Orthorhombic Cs4HFCl2 from first principles

Cs4HFCl2 was derived from Cs2FI (P4/mbm; itself a randomly generated crystal) by replacing 50% of the F by H in an ordered pattern, then replacing I by Cl.

We optimised the atoms and lattice with plane-wave PBE in GPAW, keeping the symmetry. We then ran the hybrid PBE0@PBE (GPAW) on the result. For comparison we relaxed it with the machine-learned potential SevenNet-0.

Computing times, on virtual CPUs of a shared server
Method | k-points | One run
PBE (GPAW) | 3×3×6 | 3 min on 2 CPUs
PBE0@PBE (GPAW) | 2×2×3 | 1.7 min on 2 CPUs
SevenNet-0 | n/a | under 1 s on 1 CPU
One run is the wall time to compute the 8-atom cell from scratch, at fixed geometry with those k-points, plus any analysis of its bands, orbitals and charges, which differs between methods.

A machine-learned potential finds that this structure, once disturbed, distorts and gains at least 27 meV per atom.

The crystal is orthorhombic (Cmmm). Its primitive cell in JSON:
{"lattice_angstrom": [[-0.2495, -8.2473, 0.0], [8.2473, 0.2495, 0.0], [0.0, 0.0, 4.0676]], "species": ["H", "F", "Cl", "Cl", "Cs", "Cs", "Cs", "Cs"], "fractional": [[0.0, 0.5, 0.0], [0.5, 0.0, 0.0], [0.0, 0.0, 0.0], [0.5, 0.5, 0.0], [0.8087, 0.6913, 0.5], [0.6869, 0.1869, 0.5], [0.3131, 0.8131, 0.5], [0.1913, 0.3087, 0.5]]}

At 0 K, SevenNet-0 finds it unstable, with imaginary vibration at the zone centre (down to 129i cm⁻¹).

Property | PBE | PBE0@PBE | SevenNet-0
Band gap (eV) | 3.47 | 5.19 | n/a
Formation energy (eV/atom) | −1.640 | n/a | −1.631
Volume per atom (Å³) | 34.55 | n/a | 35.61

In PBE the gap is indirect; the valence edge is mainly H s. Local-orbital WC in the program SIESTA disagrees on the volume per atom, giving 30.66 Å³.